Relaxed structures from a DFT study of an interstitial O2 molecule in amorphous Ga-Zn oxide (Ga:Zn = 1:5)

They can include metastable forms and reference structures, such as a clean host or a free molecule. Learned potentials proposed many of the starting structures, and made any amorphous part.

A periodic cell (Ga12O80Zn60, net moment 2 μB), relaxed in r2SCAN:
152
Lattice="12.4633 0 0 0 12.4633 0 0 0 12.4633" pbc="T T T"
O 7.283 3.28 0.075
O 2.151 4.367 0.11
O 7.286 6.957 0.489
O 6.431 0.033 0.62
O 5.179 9.61 0.833
O 2.961 11.853 0.841
Zn 0.476 4.963 0.981
O 3.355 6.843 0.997
O 0.146 9.203 0.993
Zn 11.932 7.356 1.073
O 4.633 2.623 1.162
Zn 2.735 2.792 1.172
O 11.847 3.427 1.184
O 10.041 7.923 1.244
Zn 7.199 8.987 1.167
Zn 10.687 9.86 1.212
Zn 7.42 1.6 1.27
Zn 9.924 3.827 1.413
Zn 4.858 11.562 1.385
Zn 10.297 0.458 1.571
Ga 4.285 8.278 1.719
O 12.213 0.63 1.967
O 9.253 2.028 2.007
Zn 6.636 6.062 2.043
Zn 1.709 0.233 2.054
Zn 1.466 9.557 2.254
O 0.489 6.351 2.436
O 10.397 11.157 2.617
Zn 2.431 6.355 2.72
O 1.954 2.066 2.786
Zn 0.011 2.44 2.761
O 10.041 5.171 2.823
O 5.662 7.671 2.765
Zn 5.396 3.117 2.9
O 2.892 8.521 2.918
O 7.9 9.358 2.922
Zn 9.587 7.053 3.021
O 6.896 1.775 3.148
O 6.106 4.826 3.321
O 1.314 11.128 3.294
O 4.721 11.509 3.347
Zn 12.012 11.914 3.558
Zn 9.525 9.858 3.815
Zn 5.578 0.686 3.972
Zn 8.675 2.08 3.953
O 3.03 5.041 3.977
Ga 6.92 8.213 4.005
O 7.978 6.737 4.1
O 11.247 2.763 4.156
O 10.748 8.172 4.222
Zn 12.275 6.939 4.259
Zn 2.955 11.308 4.279
Ga 10.515 4.425 4.438
Zn 2.727 2.189 4.57
O 4.643 2.377 4.598
Zn 4.741 5.355 4.795
Zn 7.44 5.034 4.872
Zn 3.202 8.121 4.854
O 1.545 7.117 5.143
Zn 5.453 10.574 5.055
O 8.889 3.782 5.155
O 11.942 0.221 5.364
Zn 1.681 5.021 5.404
O 2.585 0.352 5.461
O 11.671 5.415 5.493
O 4.771 7.183 5.493
O 3.634 9.909 5.477
O 6.728 9.165 5.607
O 8.909 0.999 5.655
O 9.66 10.308 5.714
O 5.82 12.352 5.744
Zn 12.093 2.262 5.814
O 1.438 3.091 5.761
Zn 10.19 12.106 5.778
O 6.022 4.592 6.183
Zn 10.611 8.516 6.165
Zn 5.57 2.75 6.368
Zn 0.994 12.319 6.489
Zn 4.128 0.358 6.651
Zn 7.409 0.298 6.761
Zn 9.105 2.687 6.842
Ga 5.808 7.926 6.78
Zn 8.27 9.753 7.033
Zn 1.29 7.27 7.051
O 11.023 3.049 7.325
O 12.068 8.188 7.351
Zn 3.177 9.917 7.362
O 4.115 2.116 7.52
O 7.253 2.155 7.498
Zn 2.182 2.606 7.494
Zn 11.829 4.935 7.473
O 1.442 5.333 7.493
O 7.017 6.847 7.588
O 1.371 10.898 7.735
O 9.365 8.347 7.775
O 7.303 11.159 7.875
O 0.965 1.19 8.027
Zn 6.105 5.219 8.071
O 5.171 9.021 8.123
O 4.082 11.531 8.066
O 2.435 8.32 8.236
O 4.344 5.848 8.433
Zn 0.664 9.369 8.546
Ga 5.663 10.783 8.618
Ga 2.731 5.173 8.835
Zn 11.842 2.023 8.855
Zn 8.199 7.137 8.995
Zn 10.845 7.713 8.962
Zn 2.037 12.175 8.999
O 11.508 5.83 9.194
Zn 4.021 7.661 9.193
O 10.722 0.502 9.375
Zn 7.081 1.958 9.402
O 2.556 3.419 9.358
Zn 4.041 2.009 9.475
O 8.874 2.854 9.963
O 7.338 5.344 9.986
O 12.371 8.564 10.107
O 3.143 0.529 10.271
O 7.871 0.385 10.444
O 5.576 2.481 10.443
O 2.376 6.179 10.405
Zn 0.536 6.752 10.41
O 5.65 10.969 10.445
Ga 9.492 1.219 10.537
O 9.288 7.632 10.503
O 12.094 3.079 10.557
Zn 11.158 4.781 10.837
O 3.066 9.693 10.811
Zn 11.49 11.996 10.848
O 4.957 7.646 10.866
Zn 1.549 3.246 10.973
O 0.885 11.495 11
Ga 8.179 4.102 11.111
Zn 9.258 9.403 11.14
Zn 6.241 6.32 11.303
Zn 5.575 9.309 11.375
Ga 6.96 11.718 11.527
Zn 0.169 9.732 11.593
O 2.459 9.093 11.678
Ga 2.256 0.082 11.767
O 10.699 10.426 11.768
O 4.933 4.97 11.856
Ga 3.297 5.758 11.993
O 12.159 6.12 12.042
O 7.63 9.975 11.961
O 10.483 0.874 12.084
Ga 5.475 3.231 12.113
O 9.589 4.843 12.082
O 1.547 1.724 12.304
Zn 12.042 2.02 12.334
Zn 9.187 6.776 12.32

A periodic cell (Ga12O80Zn60, net moment 2 μB), relaxed in HSE06:
152
Lattice="12.4633 0 0 0 12.4633 0 0 0 12.4633" pbc="T T T"
O 7.28 3.276 0.094
O 2.155 4.368 0.126
O 7.296 7.027 0.502
O 6.436 0.03 0.622
O 2.966 11.855 0.821
O 5.203 9.595 0.856
Zn 0.474 4.968 0.984
O 3.349 6.869 0.987
O 0.163 9.213 0.973
O 4.636 2.614 1.138
Zn 11.938 7.37 1.057
Zn 2.742 2.792 1.179
O 11.868 3.422 1.206
O 10.049 7.928 1.237
Zn 7.24 9.024 1.156
Zn 10.7 9.854 1.214
Zn 7.422 1.602 1.279
Zn 4.863 11.552 1.385
Zn 9.95 3.816 1.454
Zn 10.307 0.447 1.575
Ga 4.296 8.275 1.736
Zn 1.71 0.226 2.04
O 12.215 0.619 1.971
O 9.263 2.009 2.027
Zn 6.642 6.103 2.023
Zn 1.471 9.559 2.247
O 0.47 6.364 2.433
O 10.411 11.142 2.628
Zn 2.405 6.386 2.7
O 1.962 2.047 2.782
Zn 0.023 2.424 2.77
O 5.617 7.649 2.833
Zn 5.398 3.086 2.881
O 10.05 5.157 2.856
O 2.891 8.519 2.922
O 7.908 9.384 2.921
Zn 9.614 7.042 3.004
O 6.901 1.755 3.155
O 6.11 4.81 3.234
O 1.331 11.127 3.286
O 4.724 11.489 3.347
Zn 12.027 11.904 3.56
Zn 9.543 9.854 3.833
O 3.013 5.06 3.934
Zn 5.582 0.659 3.969
Zn 8.676 2.042 3.962
O 7.968 6.729 4.03
Ga 6.944 8.223 3.974
O 11.285 2.767 4.18
O 10.744 8.162 4.226
Zn 12.273 6.921 4.269
Zn 2.963 11.288 4.287
Ga 10.526 4.408 4.459
Zn 2.718 2.155 4.57
O 4.63 2.333 4.557
Zn 4.751 5.399 4.654
Zn 7.462 4.992 4.751
Zn 3.208 8.112 4.867
O 8.891 3.758 5.136
O 1.544 7.107 5.149
Zn 5.451 10.577 5.067
O 11.944 0.205 5.367
Zn 1.717 5.021 5.404
O 2.591 0.329 5.472
O 11.638 5.43 5.513
O 3.639 9.898 5.493
O 4.727 7.137 5.574
O 6.728 9.152 5.576
O 8.918 0.975 5.672
O 9.671 10.293 5.738
Zn 12.11 2.262 5.84
O 1.46 3.095 5.763
Zn 10.204 12.089 5.812
O 5.826 12.354 5.753
O 5.997 4.52 6
Zn 10.595 8.47 6.172
Zn 5.568 2.687 6.316
Zn 0.996 12.304 6.485
Zn 4.125 0.34 6.673
Zn 7.413 0.286 6.78
Zn 9.094 2.681 6.829
Ga 5.83 7.954 6.758
Zn 1.29 7.266 7.055
Zn 8.302 9.732 7.068
O 11.008 3.059 7.328
O 12.06 8.176 7.357
Zn 3.175 9.938 7.383
O 4.118 2.116 7.511
O 7.247 2.152 7.496
Zn 2.185 2.592 7.498
Zn 11.813 4.95 7.479
O 1.429 5.331 7.499
O 6.986 6.811 7.573
Zn 5.884 5.276 7.727
O 9.335 8.265 7.758
O 1.364 10.906 7.751
O 7.323 11.137 7.881
O 0.919 1.206 8.005
O 5.206 9.011 8.123
O 4.118 11.514 8.069
O 2.442 8.324 8.231
O 4.297 5.818 8.5
Zn 0.664 9.353 8.525
Ga 5.683 10.769 8.624
Zn 11.809 2.043 8.864
Ga 2.676 5.164 8.865
Zn 8.193 7.011 9.011
Zn 10.83 7.715 8.977
Zn 1.904 12.208 9.044
O 11.502 5.83 9.209
Zn 4.042 7.663 9.176
O 10.699 0.516 9.385
Zn 7.087 2.018 9.411
O 2.537 3.406 9.361
Zn 4.042 2.007 9.47
O 8.87 2.879 10.007
O 12.375 8.583 10.106
O 3.111 0.536 10.244
O 7.471 5.443 10.155
O 7.86 0.411 10.444
O 5.565 2.508 10.442
O 2.351 6.162 10.428
Zn 0.522 6.773 10.417
O 5.661 10.968 10.445
Ga 9.478 1.235 10.55
O 9.316 7.673 10.492
O 12.095 3.081 10.572
O 3.065 9.785 10.841
Zn 11.166 4.788 10.857
O 4.951 7.678 10.861
Zn 11.463 12.015 10.864
Zn 1.548 3.245 10.989
O 0.872 11.531 10.983
Zn 9.253 9.434 11.121
Ga 8.221 4.122 11.187
Zn 6.221 6.347 11.315
Zn 5.617 9.312 11.393
Ga 6.952 11.744 11.518
Zn 0.143 9.762 11.579
O 2.53 9.115 11.67
Ga 2.266 0.096 11.76
O 10.688 10.449 11.78
O 4.934 4.99 11.893
Ga 3.291 5.759 12.005
O 12.173 6.123 12.048
O 7.639 10.01 11.952
O 10.476 0.891 12.089
Ga 5.481 3.251 12.11
O 9.631 4.846 12.15
O 1.551 1.721 12.312
Zn 12.043 2.031 12.345
Zn 9.18 6.793 12.288

A periodic cell (Ga12O80Zn60, charge -1, net moment 1 μB), relaxed in r2SCAN:
152
Lattice="12.4633 0 0 0 12.4633 0 0 0 12.4633" pbc="T T T"
O 7.303 3.237 0.087
O 2.269 4.455 0.075
O 7.218 7.091 0.405
O 6.376 0.037 0.578
O 2.976 11.911 0.822
Zn 0.539 4.971 0.905
O 5.177 9.597 0.852
Zn 11.884 7.358 1.042
Zn 7.22 9.031 1.046
O 0.073 9.201 1.02
O 4.626 2.572 1.136
O 3.325 6.916 1.055
Zn 10.634 9.874 1.13
Zn 2.736 2.857 1.174
O 11.887 3.44 1.154
O 9.991 7.902 1.201
Zn 7.418 1.556 1.251
Zn 9.952 3.808 1.41
Zn 4.847 11.586 1.383
Zn 10.28 0.428 1.525
Zn 6.178 5.979 1.625
Ga 4.238 8.345 1.813
O 12.198 0.627 1.928
Zn 1.699 0.233 2.032
O 9.256 2.004 2.002
Zn 1.393 9.533 2.257
O 0.446 6.328 2.394
O 10.369 11.147 2.589
Zn 0.007 2.439 2.732
Zn 2.372 6.361 2.695
O 1.948 2.062 2.764
O 10.005 5.13 2.828
O 5.539 7.538 2.836
Zn 5.391 3.047 2.882
O 7.845 9.32 2.875
Zn 9.541 7.014 2.959
O 2.848 8.591 2.998
O 6.892 1.704 3.136
O 6.092 4.808 3.105
O 1.308 11.143 3.278
O 4.699 11.435 3.344
Zn 11.988 11.899 3.519
Zn 9.496 9.805 3.744
Zn 8.672 2.006 3.935
O 2.995 5.003 3.886
Ga 6.922 8.12 3.913
Zn 5.574 0.603 3.952
O 11.265 2.748 4.15
O 10.74 8.141 4.144
O 8.051 6.745 4.212
Zn 12.235 6.874 4.209
Zn 2.933 11.236 4.296
Ga 10.478 4.386 4.437
O 4.611 2.272 4.529
Zn 4.747 5.4 4.543
Zn 2.701 2.096 4.559
Zn 7.45 4.971 4.619
Zn 3.162 8.083 4.912
O 8.846 3.708 5.103
O 1.51 7.038 5.099
Zn 5.444 10.527 5.051
O 11.931 0.179 5.35
Zn 1.723 4.97 5.377
O 2.601 0.287 5.503
O 11.578 5.42 5.495
O 6.68 9.08 5.541
O 3.632 9.866 5.526
O 4.64 7.047 5.629
O 8.898 0.94 5.656
O 1.438 3.045 5.744
O 9.64 10.244 5.654
Zn 10.177 12.037 5.745
O 5.824 12.309 5.742
Zn 12.075 2.225 5.817
O 5.971 4.452 5.866
Zn 10.569 8.396 6.082
Zn 5.558 2.625 6.28
Zn 0.976 12.274 6.49
Zn 4.137 0.266 6.721
Ga 5.81 7.893 6.745
Zn 7.409 0.229 6.788
Zn 9.06 2.646 6.815
Zn 1.218 7.239 7.001
Zn 8.28 9.646 6.965
O 10.976 3.033 7.299
O 12.035 8.205 7.296
Zn 11.764 4.931 7.447
O 1.396 5.305 7.439
Zn 3.195 9.925 7.429
O 4.114 2.076 7.504
O 7.211 2.106 7.487
Zn 2.167 2.521 7.476
O 6.953 6.708 7.529
Zn 5.755 5.23 7.556
O 9.313 8.181 7.667
O 1.403 10.893 7.76
O 7.364 11.054 7.849
O 0.882 1.165 8.013
O 4.228 11.435 8.111
O 2.412 8.273 8.155
O 5.218 8.882 8.188
Zn 0.663 9.345 8.515
O 4.295 5.729 8.557
Ga 5.768 10.637 8.663
Ga 2.623 5.12 8.818
Zn 11.789 2.049 8.862
Zn 8.178 6.976 8.94
Zn 10.808 7.719 8.924
Zn 1.846 12.183 9.118
O 11.47 5.826 9.161
Zn 3.932 7.6 9.165
O 10.646 0.526 9.348
O 2.481 3.362 9.318
Zn 7.004 2.045 9.413
Zn 4.027 2.034 9.476
O 8.82 2.874 9.963
O 12.317 8.581 10.055
O 3.189 0.507 10.223
O 7.467 5.458 10.151
O 7.755 0.422 10.443
O 5.511 2.728 10.415
O 2.301 6.11 10.383
Zn 0.518 6.815 10.403
O 9.27 7.68 10.436
Ga 9.405 1.214 10.516
O 12.094 3.105 10.547
O 5.887 10.645 10.491
Zn 11.154 4.81 10.827
O 2.996 9.829 10.817
Zn 11.444 12.021 10.816
O 0.868 11.66 10.934
Zn 1.551 3.343 10.999
O 4.627 7.449 10.984
Zn 9.344 9.417 11.107
Ga 8.208 4.114 11.169
Zn 6.232 6.428 11.209
Zn 4.86 9.319 11.403
Zn 0.318 9.759 11.563
Ga 7.033 11.627 11.571
Ga 2.295 0.148 11.747
O 10.834 10.417 11.702
O 2.283 9.229 11.77
Ga 3.42 5.972 11.944
O 12.164 6.128 12.015
O 10.437 0.907 12.054
O 9.618 4.856 12.124
Ga 5.489 3.299 12.16
O 8.055 10.231 12.236
O 1.569 1.785 12.286
Zn 12.042 2.016 12.3
O 5.101 5.125 12.283
Zn 9.113 6.801 12.252

A periodic cell (Ga12O80Zn60, charge -1, net moment 1 μB), relaxed in HSE06:
152
Lattice="12.4633 0 0 0 12.4633 0 0 0 12.4633" pbc="T T T"
O 7.295 3.239 0.079
O 2.264 4.454 0.07
O 7.22 7.084 0.409
O 6.373 0.031 0.574
O 2.973 11.929 0.812
Zn 0.536 4.971 0.896
O 5.167 9.591 0.851
O 3.341 6.904 1.05
Zn 11.888 7.352 1.044
O 0.082 9.192 1.018
O 4.63 2.586 1.13
Zn 7.216 9.029 1.059
Zn 10.647 9.857 1.136
Zn 2.739 2.849 1.159
O 11.883 3.441 1.152
O 9.996 7.891 1.206
Zn 7.407 1.559 1.25
Zn 9.95 3.807 1.417
Zn 4.84 11.58 1.379
Zn 10.29 0.429 1.53
Zn 6.178 5.982 1.638
Ga 4.242 8.333 1.808
O 12.198 0.628 1.942
Zn 1.695 0.242 2.025
O 9.251 1.994 2.003
Zn 1.4 9.536 2.256
O 0.449 6.32 2.392
O 10.382 11.138 2.59
Zn 0.008 2.441 2.725
Zn 2.372 6.365 2.694
O 1.951 2.068 2.758
O 10 5.127 2.836
O 5.556 7.555 2.823
Zn 5.394 3.051 2.882
O 7.857 9.311 2.883
Zn 9.542 7.012 2.974
O 2.849 8.57 2.984
O 6.885 1.703 3.131
O 6.09 4.811 3.116
O 1.32 11.144 3.268
O 4.702 11.442 3.341
Zn 12 11.892 3.52
Zn 9.503 9.81 3.752
Zn 8.658 2.001 3.934
O 2.999 5.018 3.896
Ga 6.927 8.12 3.918
Zn 5.57 0.609 3.96
O 11.281 2.76 4.154
O 8.045 6.745 4.22
Zn 12.237 6.867 4.211
O 10.744 8.14 4.151
Zn 2.94 11.241 4.295
Ga 10.476 4.381 4.438
O 4.611 2.275 4.528
Zn 2.7 2.095 4.554
Zn 7.447 4.972 4.631
Zn 4.75 5.395 4.559
Zn 3.167 8.086 4.908
O 8.846 3.703 5.095
O 1.511 7.045 5.1
Zn 5.441 10.532 5.054
O 11.932 0.174 5.351
Zn 1.73 4.973 5.382
O 2.603 0.287 5.502
O 11.564 5.422 5.494
O 6.681 9.085 5.536
O 3.629 9.87 5.522
O 4.661 7.063 5.609
O 8.896 0.934 5.658
O 1.447 3.047 5.747
O 9.649 10.251 5.661
O 5.826 12.312 5.742
Zn 12.082 2.233 5.819
Zn 10.185 12.044 5.766
O 5.971 4.454 5.887
Zn 10.573 8.406 6.088
Zn 5.548 2.63 6.283
Zn 0.981 12.274 6.487
Zn 4.139 0.263 6.723
Ga 5.817 7.897 6.737
Zn 7.403 0.231 6.792
Zn 9.052 2.643 6.803
Zn 1.222 7.238 6.998
Zn 8.29 9.653 6.967
O 10.97 3.035 7.298
O 12.04 8.205 7.294
Zn 11.757 4.934 7.444
O 1.392 5.307 7.443
Zn 3.192 9.937 7.428
O 4.11 2.069 7.503
O 7.211 2.103 7.496
Zn 2.167 2.515 7.477
O 6.96 6.724 7.53
Zn 5.787 5.238 7.583
O 9.319 8.19 7.677
O 1.4 10.9 7.762
O 7.367 11.054 7.854
O 0.867 1.173 8.005
O 2.418 8.278 8.145
O 4.246 11.428 8.103
O 5.228 8.879 8.179
O 4.28 5.732 8.52
Zn 0.672 9.336 8.501
Ga 5.773 10.628 8.66
Ga 2.621 5.122 8.814
Zn 11.768 2.045 8.859
Zn 8.192 6.975 8.94
Zn 10.819 7.726 8.928
Zn 3.943 7.593 9.146
Zn 1.798 12.197 9.125
O 11.463 5.829 9.16
O 2.483 3.369 9.313
O 10.636 0.52 9.357
Zn 7.012 2.034 9.424
Zn 4.021 2.03 9.474
O 8.818 2.865 9.981
O 12.329 8.584 10.052
O 3.167 0.508 10.211
O 7.462 5.454 10.151
O 5.508 2.714 10.415
O 2.302 6.102 10.381
Zn 0.516 6.812 10.401
O 9.268 7.684 10.441
O 7.762 0.414 10.456
Ga 9.404 1.209 10.527
O 12.093 3.108 10.542
O 5.888 10.641 10.484
Zn 11.15 4.813 10.825
Zn 11.427 12.008 10.826
O 2.993 9.835 10.852
O 0.854 11.664 10.937
Zn 1.549 3.343 10.991
O 4.629 7.447 10.97
Zn 9.325 9.424 11.106
Ga 8.204 4.116 11.169
Zn 6.231 6.424 11.226
Zn 4.865 9.314 11.401
Zn 0.308 9.757 11.564
Ga 7.022 11.622 11.571
Ga 2.29 0.148 11.737
O 10.823 10.406 11.707
O 2.284 9.238 11.773
Ga 3.419 5.968 11.937
O 12.162 6.127 12.011
O 10.444 0.905 12.053
O 9.611 4.853 12.12
Ga 5.487 3.3 12.15
O 8.032 10.222 12.231
O 1.567 1.783 12.276
Zn 12.04 2.031 12.291
O 5.092 5.118 12.267
Zn 9.114 6.8 12.254

A periodic cell (Ga12O80Zn60, charge -2), relaxed in r2SCAN:
152
Lattice="12.4633 0 0 0 12.4633 0 0 0 12.4633" pbc="T T T"
O 7.37 3.191 0.116
O 2.325 4.501 0.14
O 7.245 7.107 0.427
O 6.378 0.022 0.579
Zn 0.535 5.006 0.844
O 5.161 9.606 0.851
O 2.991 11.983 0.867
O 3.377 6.981 0.991
Zn 11.867 7.359 1.042
Zn 7.241 9.033 1.041
O 0.096 9.192 1.017
O 4.648 2.569 1.145
Zn 10.653 9.885 1.124
Zn 2.76 2.909 1.234
O 11.921 3.471 1.206
O 10.003 7.902 1.225
Zn 7.458 1.51 1.262
Zn 9.966 3.807 1.428
Zn 4.845 11.6 1.4
Zn 10.354 0.43 1.539
Zn 6.216 5.943 1.604
Ga 4.28 8.349 1.85
O 12.226 0.626 2.047
O 9.293 1.985 2.048
Zn 1.703 0.224 2.094
Zn 1.416 9.495 2.263
O 0.451 6.337 2.38
Zn 2.388 6.387 2.566
O 10.394 11.135 2.591
O 1.992 2.059 2.798
Zn 0.039 2.447 2.779
O 5.565 7.496 2.848
Zn 5.417 3.002 2.901
O 10.024 5.096 2.862
O 7.839 9.314 2.885
Zn 9.575 6.985 2.98
O 2.85 8.513 3.018
O 6.886 1.612 3.131
O 6.18 4.751 3.075
O 1.337 11.094 3.285
O 4.696 11.383 3.366
Zn 12.012 11.846 3.591
O 3.129 5.038 3.679
Zn 9.503 9.807 3.743
Ga 6.951 8.091 3.92
Zn 5.576 0.54 4.001
Zn 8.633 1.932 3.952
O 10.77 8.148 4.123
O 8.078 6.717 4.233
Zn 12.226 6.821 4.213
O 11.449 2.794 4.306
Zn 2.922 11.224 4.344
O 4.643 2.216 4.547
Ga 10.473 4.34 4.479
Zn 4.832 5.413 4.463
Zn 2.73 2.023 4.601
Zn 7.478 4.936 4.625
Zn 3.183 7.982 4.934
Zn 5.449 10.448 5.048
O 8.828 3.625 5.063
O 1.539 6.883 5.128
Zn 1.865 4.953 5.161
O 11.974 0.039 5.412
O 11.384 5.541 5.525
O 3.626 9.798 5.494
O 2.59 0.246 5.58
O 4.72 7.007 5.611
O 6.706 9.033 5.556
O 9.611 10.231 5.648
O 8.859 0.875 5.666
O 1.641 3.195 5.73
O 5.965 4.406 5.845
Zn 10.198 12.019 5.761
O 5.781 12.222 5.796
Zn 12.178 2.246 5.999
Zn 10.523 8.316 6.062
Zn 5.538 2.592 6.312
Zn 0.975 12.27 6.695
Zn 4.119 0.186 6.801
Zn 7.387 0.169 6.806
Zn 8.989 2.61 6.822
Ga 5.915 7.798 6.769
Zn 1.103 7.082 7.023
Zn 8.305 9.62 6.994
O 10.801 3.094 7.314
O 12.021 8.209 7.26
Zn 3.228 9.77 7.369
O 7.176 2.048 7.509
Zn 2.204 2.559 7.501
Zn 11.46 4.991 7.451
Zn 5.671 5.209 7.526
O 4.118 1.999 7.553
O 6.991 6.58 7.592
O 9.313 8.145 7.64
O 0.612 1.497 7.653
O 1.032 5.282 7.749
O 1.518 10.91 7.912
O 7.363 11.007 7.884
O 2.373 8.161 8.054
O 5.208 8.815 8.142
O 4.225 11.313 8.192
O 4.13 5.718 8.397
Zn 0.667 9.317 8.438
Ga 5.805 10.515 8.711
Ga 2.488 5.116 8.843
Zn 11.701 2.208 8.879
Zn 8.498 6.625 8.859
O 10.562 5.792 8.982
Zn 10.83 7.783 8.971
Zn 3.889 7.58 9.168
O 10.713 0.573 9.384
Zn 7.025 2.024 9.449
O 2.51 3.338 9.359
Zn 4.031 2.015 9.529
Zn 2.567 11.4 9.493
O 8.829 2.809 10.007
O 12.287 8.632 10.02
O 7.544 5.403 10.2
O 3.363 0.454 10.368
O 5.537 2.733 10.436
O 7.777 0.358 10.455
O 12.1 3.308 10.523
O 2.378 6.066 10.45
O 9.255 7.746 10.482
O 3.011 9.608 10.459
O 5.894 10.55 10.535
Ga 9.421 1.154 10.554
Zn 11.164 5.075 10.697
Zn 1.016 7.351 10.82
Zn 11.582 12.084 10.799
O 4.707 7.39 10.949
Zn 1.565 3.47 11.03
O 0.971 11.674 11.025
Zn 9.405 9.471 11.117
Ga 8.304 4.084 11.213
Zn 6.344 6.46 11.185
Zn 4.695 9.297 11.429
O 2.17 8.967 11.526
Zn 0.376 9.856 11.603
Ga 7.028 11.576 11.589
O 10.881 10.501 11.714
Ga 2.301 0.275 11.814
Ga 3.558 5.972 11.939
O 12.273 6.239 11.926
O 10.502 0.953 12.076
Zn 12.008 2.181 12.227
Ga 5.553 3.28 12.186
O 9.688 4.886 12.159
Zn 9.125 6.835 12.236
O 1.54 1.889 12.285
O 5.206 5.115 12.327
O 8.115 10.256 12.292

A periodic cell (Ga12O80Zn60, charge -2), relaxed in HSE06:
152
Lattice="12.4633 0 0 0 12.4633 0 0 0 12.4633" pbc="T T T"
O 7.364 3.192 0.11
O 2.321 4.498 0.131
O 7.247 7.099 0.435
O 6.375 0.016 0.576
Zn 0.534 5.005 0.838
O 5.149 9.602 0.847
O 2.986 11.999 0.857
O 3.393 6.966 0.991
Zn 11.876 7.357 1.041
O 0.106 9.186 1.014
O 4.653 2.582 1.14
Zn 7.236 9.029 1.051
Zn 10.668 9.87 1.126
Zn 2.763 2.897 1.215
O 11.916 3.471 1.202
O 10.012 7.892 1.231
Zn 7.448 1.511 1.262
Zn 9.965 3.807 1.433
Zn 4.835 11.595 1.395
Zn 10.364 0.429 1.54
Zn 6.202 5.943 1.612
Ga 4.283 8.34 1.843
O 9.289 1.972 2.044
Zn 1.702 0.234 2.09
O 12.227 0.625 2.056
Zn 1.427 9.505 2.255
O 0.456 6.33 2.378
Zn 2.391 6.386 2.568
O 10.403 11.125 2.59
O 1.995 2.066 2.792
Zn 0.039 2.446 2.772
O 5.578 7.512 2.836
Zn 5.422 3.004 2.9
O 10.02 5.091 2.869
O 7.846 9.304 2.891
Zn 9.576 6.981 2.995
O 2.854 8.504 3.002
O 6.882 1.612 3.13
O 6.174 4.756 3.089
O 1.351 11.098 3.274
O 4.699 11.393 3.365
Zn 12.024 11.836 3.589
O 3.129 5.053 3.7
Zn 9.506 9.811 3.748
Zn 8.628 1.929 3.949
Ga 6.953 8.089 3.924
Zn 5.572 0.547 4.01
O 10.77 8.146 4.132
O 8.071 6.717 4.24
Zn 12.227 6.823 4.215
O 11.456 2.795 4.304
Zn 2.928 11.227 4.345
O 4.643 2.223 4.548
Ga 10.478 4.332 4.478
Zn 4.832 5.402 4.486
Zn 2.73 2.029 4.598
Zn 7.477 4.934 4.632
Zn 3.19 7.983 4.923
Zn 5.444 10.456 5.05
O 8.832 3.623 5.057
O 1.538 6.895 5.13
Zn 1.86 4.96 5.169
O 11.971 0.019 5.411
O 11.396 5.526 5.516
O 3.624 9.798 5.491
O 2.59 0.248 5.577
O 4.736 7.022 5.597
O 6.704 9.038 5.551
O 8.857 0.87 5.67
O 1.645 3.197 5.733
O 9.61 10.236 5.653
Zn 10.199 12.023 5.78
O 5.779 12.226 5.799
O 5.969 4.41 5.871
Zn 12.184 2.259 6.001
Zn 10.528 8.343 6.073
Zn 5.531 2.597 6.317
Zn 0.974 12.274 6.694
Zn 4.114 0.185 6.802
Zn 7.379 0.176 6.812
Zn 8.987 2.608 6.81
Ga 5.916 7.806 6.761
Zn 1.111 7.09 7.022
Zn 8.306 9.63 6.998
O 10.8 3.095 7.314
O 12.027 8.212 7.259
Zn 11.463 4.993 7.449
Zn 3.221 9.775 7.364
O 7.176 2.048 7.518
Zn 2.201 2.559 7.502
O 4.113 1.995 7.553
Zn 5.704 5.22 7.556
O 6.996 6.607 7.598
O 0.61 1.496 7.652
O 1.043 5.29 7.746
O 9.32 8.167 7.655
O 1.515 10.912 7.913
O 7.354 11.01 7.89
O 2.375 8.167 8.059
O 5.211 8.819 8.133
O 4.222 11.309 8.189
O 4.125 5.721 8.37
Zn 0.67 9.314 8.434
Ga 5.798 10.515 8.706
Ga 2.493 5.125 8.84
Zn 11.69 2.192 8.872
Zn 8.504 6.636 8.87
O 10.568 5.795 8.98
Zn 10.836 7.783 8.971
Zn 3.904 7.572 9.155
O 10.702 0.563 9.387
O 2.514 3.351 9.353
Zn 4.025 2.017 9.528
Zn 7.033 2.016 9.46
Zn 2.564 11.39 9.496
O 8.829 2.8 10.024
O 12.29 8.633 10.018
O 7.535 5.393 10.198
O 3.34 0.459 10.358
O 5.534 2.723 10.438
O 2.387 6.066 10.447
O 7.783 0.351 10.466
O 12.1 3.305 10.518
O 9.253 7.742 10.491
O 3.001 9.606 10.487
O 5.884 10.558 10.527
Ga 9.422 1.148 10.56
Zn 11.162 5.071 10.697
Zn 1.022 7.35 10.818
Zn 11.567 12.067 10.802
O 4.712 7.386 10.941
Zn 1.564 3.465 11.02
O 0.959 11.673 11.029
Zn 9.383 9.474 11.113
Ga 8.3 4.084 11.213
Zn 6.348 6.455 11.203
Zn 4.703 9.291 11.42
O 2.168 8.972 11.513
Zn 0.369 9.854 11.599
Ga 7.016 11.574 11.587
O 10.867 10.488 11.715
Ga 2.29 0.272 11.803
Ga 3.559 5.969 11.935
O 12.277 6.238 11.922
O 10.51 0.946 12.071
Zn 12.005 2.19 12.22
Ga 5.553 3.282 12.179
O 9.681 4.881 12.154
Zn 9.127 6.833 12.244
O 1.537 1.885 12.275
O 5.202 5.111 12.321
O 8.087 10.244 12.279
